Relaxed surfaces of NaKCl2 (R-3m)

Miller indices refer to the conventional cell with roughly a = 4.2 Å, c = 20.4 Å. A slab's termination, or an adsorbate's site, needn't be the most stable one. Unless it was free, the lattice is the bulk crystal's, which may come from another functional.

A (10-14) slab (10 Cl, 5 K and 5 Na atoms), relaxed in r2SCAN+rVV10:
20
Lattice="4.1487 0 0 0 8.3955 0 0 0 27.5851" pbc="T T F"
K 2.074 2.12 7.79
Cl 0 4.424 7.786
Cl 0 8.263 7.967
Na 2.074 6.365 8.053
Na 0 0.015 10.81
K 0 4.182 10.84
Cl 2.074 6.46 10.773
Cl 2.074 1.933 10.897
Cl 0 0.123 13.676
Na 2.074 2.05 13.793
K 2.074 6.248 13.793
Cl 0 3.977 13.909
Cl 2.074 2.167 16.688
K 0 8.313 16.745
Na 0 4.085 16.775
Cl 2.074 6.036 16.812
Na 2.074 6.131 19.532
Cl 0 4.233 19.618
K 2.074 1.98 19.796
Cl 0 8.072 19.799

A (21-34) slab (16 Cl, 8 K and 8 Na atoms), relaxed in r2SCAN+rVV10:
32
Lattice="7.2988 0 0 2.3582 10.7202 0 0 0 24.8533" pbc="T T F"
K 3.677 1.613 7.676
Cl 2.267 4.434 7.838
Cl 7.574 9.582 7.758
Na 8.682 7.052 8.113
Cl 6.178 2.574 9.103
K 4.822 5.362 9.099
Cl 3.478 8.126 9.282
Na 9.548 10.657 9.337
Na 1.175 3.747 10.344
Cl 2.222 1.126 10.364
Cl 7.409 6.384 10.412
K 6.057 9.152 10.356
K 4.802 2.155 11.768
Cl 3.403 4.882 11.827
Na 2.383 7.492 11.817
Cl 8.565 10.114 11.82
Na 1.154 0.56 13.036
Cl 7.433 3.17 13.026
Cl 4.629 8.659 13.034
K 6.034 5.898 13.085
Cl 3.427 1.669 14.441
Na 2.363 4.306 14.509
Cl 8.614 6.926 14.489
K 7.137 9.621 14.497
Na 3.646 8.116 15.517
Cl 2.418 10.647 15.571
K 6.014 2.69 15.754
Cl 4.658 5.478 15.75
Na 2.154 1.001 16.74
Cl 1.27 3.618 17.015
Cl 5.62 9.191 17.095
K 7.159 6.44 17.177

A (10-17) slab (28 Cl, 14 K and 14 Na atoms), relaxed in r2SCAN+rVV10:
56
Lattice="8.2974 0 0 -2.0744 10.8544 0 0 0 31.5352" pbc="T T F"
Na 6.218 10.36 8.044
Cl 4.22 8.737 8.178
Cl -0.065 8.757 8.173
K 6.24 6.594 8.834
K 2.065 6.714 8.789
Cl 0.022 4.538 9.623
Cl 4.129 4.603 9.628
Na 2.125 2.846 10.246
Na 6.172 2.848 10.241
Cl -0.005 0.898 10.341
Cl 4.153 0.977 10.574
K 0.065 9.573 11.116
K 4.084 9.562 11.116
Cl 2.067 7.393 11.865
Cl 6.23 7.446 11.852
Na -0.002 5.561 12.316
Na 4.152 5.564 12.307
Cl 2.059 3.653 12.83
Cl 6.238 3.664 12.821
K -0.002 1.47 13.463
K 4.15 1.508 13.553
Cl -0.001 10.203 14.174
Cl 4.149 10.198 14.177
Na 2.069 8.318 14.598
Na 6.228 8.32 14.59
Cl 4.149 6.422 15.001
Cl 0 6.444 15.055
K 2.066 4.285 15.768
K 6.232 4.286 15.767
Cl 0 2.127 16.481
Cl 4.148 2.149 16.534
Na 2.069 0.251 16.945
Na 6.228 0.252 16.937
Cl 2.074 9.227 17.358
Cl 6.224 9.222 17.361
K 4.148 7.063 17.982
K 0.002 7.101 18.072
Cl 2.06 4.907 18.714
Cl 6.238 4.918 18.705
Na 0.002 3.01 19.219
Na 4.146 3.007 19.228
Cl 2.067 1.125 19.683
Cl 6.23 1.177 19.67
K 2.139 9.863 20.419
K 6.158 9.852 20.42
Cl 4.144 7.593 20.961
Cl 0.005 7.672 21.194
Na 2.125 5.723 21.294
Na 6.173 5.725 21.29
Cl -0.022 4.032 21.912
Cl 4.169 3.968 21.907
K 6.232 1.856 22.747
K 2.057 1.976 22.701
Cl -2.01 10.668 23.362
Cl 2.003 10.687 23.357
Na 0.005 9.065 23.491

A (11-23) slab (28 Cl, 14 K and 14 Na atoms), relaxed in r2SCAN+rVV10:
56
Lattice="7.2988 0 0 2.3582 14.1768 0 0 0 29.4648" pbc="T T F"
Cl 4.236 0.884 7.174
K 5.226 12.418 7.574
Cl 6.325 9.709 8.377
Na 5.964 0 8.92
Cl 2.458 11.899 9.012
Na 7.125 7.231 9.104
Cl 0.937 4.781 9.282
K 2.575 2.16 9.354
K 3.651 9.1 9.633
Cl 6.2 13.432 10.388
Cl 4.994 6.456 10.458
Na 7.28 10.864 10.718
Na 6.206 4.001 10.9
Cl 7.202 1.319 10.956
Cl 8.407 8.35 11.236
K 3.612 12.75 11.688
K 2.447 5.638 11.762
Cl 3.923 2.954 12.113
Cl 5.035 10.066 12.273
Na 4.924 0.378 12.684
Na 6.088 7.507 12.799
Cl 8.346 11.951 13.129
Cl 7.18 4.907 13.302
K 1.315 2.189 13.566
K 2.488 9.297 13.757
Cl 5.061 13.71 14.238
Cl 3.863 6.613 14.368
Na 4.942 4.028 14.707
Na 6.121 11.117 14.707
Cl 6.02 1.444 15.046
Cl 7.181 8.524 15.176
K 2.454 12.937 15.657
K 1.269 5.868 15.848
Cl 2.703 3.15 16.112
Cl 3.895 10.282 16.285
Na 3.795 0.55 16.615
Na 4.959 7.679 16.73
Cl 7.207 12.167 17.141
Cl 5.96 5.103 17.301
K 7.436 2.419 17.651
K 8.629 9.484 17.726
Cl 3.835 13.884 18.178
Na 3.677 4.056 18.514
Cl 2.681 6.738 18.458
Na 4.961 11.37 18.696
Cl 4.889 1.601 18.956
Cl 6.041 8.802 19.026
K 8.59 13.134 19.781
Cl 1.647 3.276 20.132
K 7.308 5.897 20.06
Na 2.758 0.826 20.31
Cl 2.484 10.335 20.402
Na 3.919 8.057 20.494
Cl 5.917 12.524 21.037
K 7.015 9.816 21.84
Cl 5.647 7.173 22.24
